Relaxed surfaces of TaOI2 (C2/m)

Miller indices refer to the conventional cell with roughly a = 15.3 Å, b = 3.9 Å, c = 7.5 Å, beta = 105.3°. A slab's termination, or an adsorbate's site, needn't be the most stable one. Unless it was free, the lattice is the bulk crystal's, which may come from another functional.

A (100) slab (8 I, 4 O and 4 Ta atoms), relaxed in r2SCAN+rVV10:
16
Lattice="3.8807 0 0 0 7.4647 0 0 0 26.9589" pbc="T T F"
I 0 7.126 7.442
I 0 3.4 7.88
Ta 0 1.2 9.749
O 1.94 1.249 9.749
O 1.94 5.545 9.761
Ta 0 5.596 9.755
I 0 3.391 11.632
I 0 7.14 12.056
I 1.94 5.082 14.903
I 1.94 1.366 15.327
O 0 3.508 17.21
Ta 1.94 3.557 17.21
Ta 1.94 6.627 17.204
O 0 6.677 17.198
I 1.94 1.358 19.079
I 1.94 5.096 19.516

A (100) slab (12 I, 6 O and 6 Ta atoms), relaxed in r2SCAN+rVV10 with the first 8 atoms held:
24
Lattice="3.8807 0 0 0 7.4647 0 0 0 34.3952" pbc="T T F"
I 1.94 5.078 14.886
I 1.94 1.37 15.31
O 0 3.5 17.209
Ta 1.94 3.554 17.205
Ta 1.94 6.635 17.19
O 0 6.688 17.186
I 1.94 1.353 19.086
I 1.94 5.11 19.509
I 0 7.126 7.442
I 0 3.4 7.88
Ta 0 1.2 9.749
O 1.94 1.249 9.749
O 1.94 5.545 9.761
Ta 0 5.596 9.755
I 0 3.391 11.632
I 0 7.14 12.056
I 0 3.048 22.339
I 0 6.797 22.763
Ta 0 1.523 24.647
O 1.94 1.474 24.646
Ta 0 4.592 24.64
O 1.94 4.643 24.634
I 0 6.788 26.515
I 0 3.062 26.953
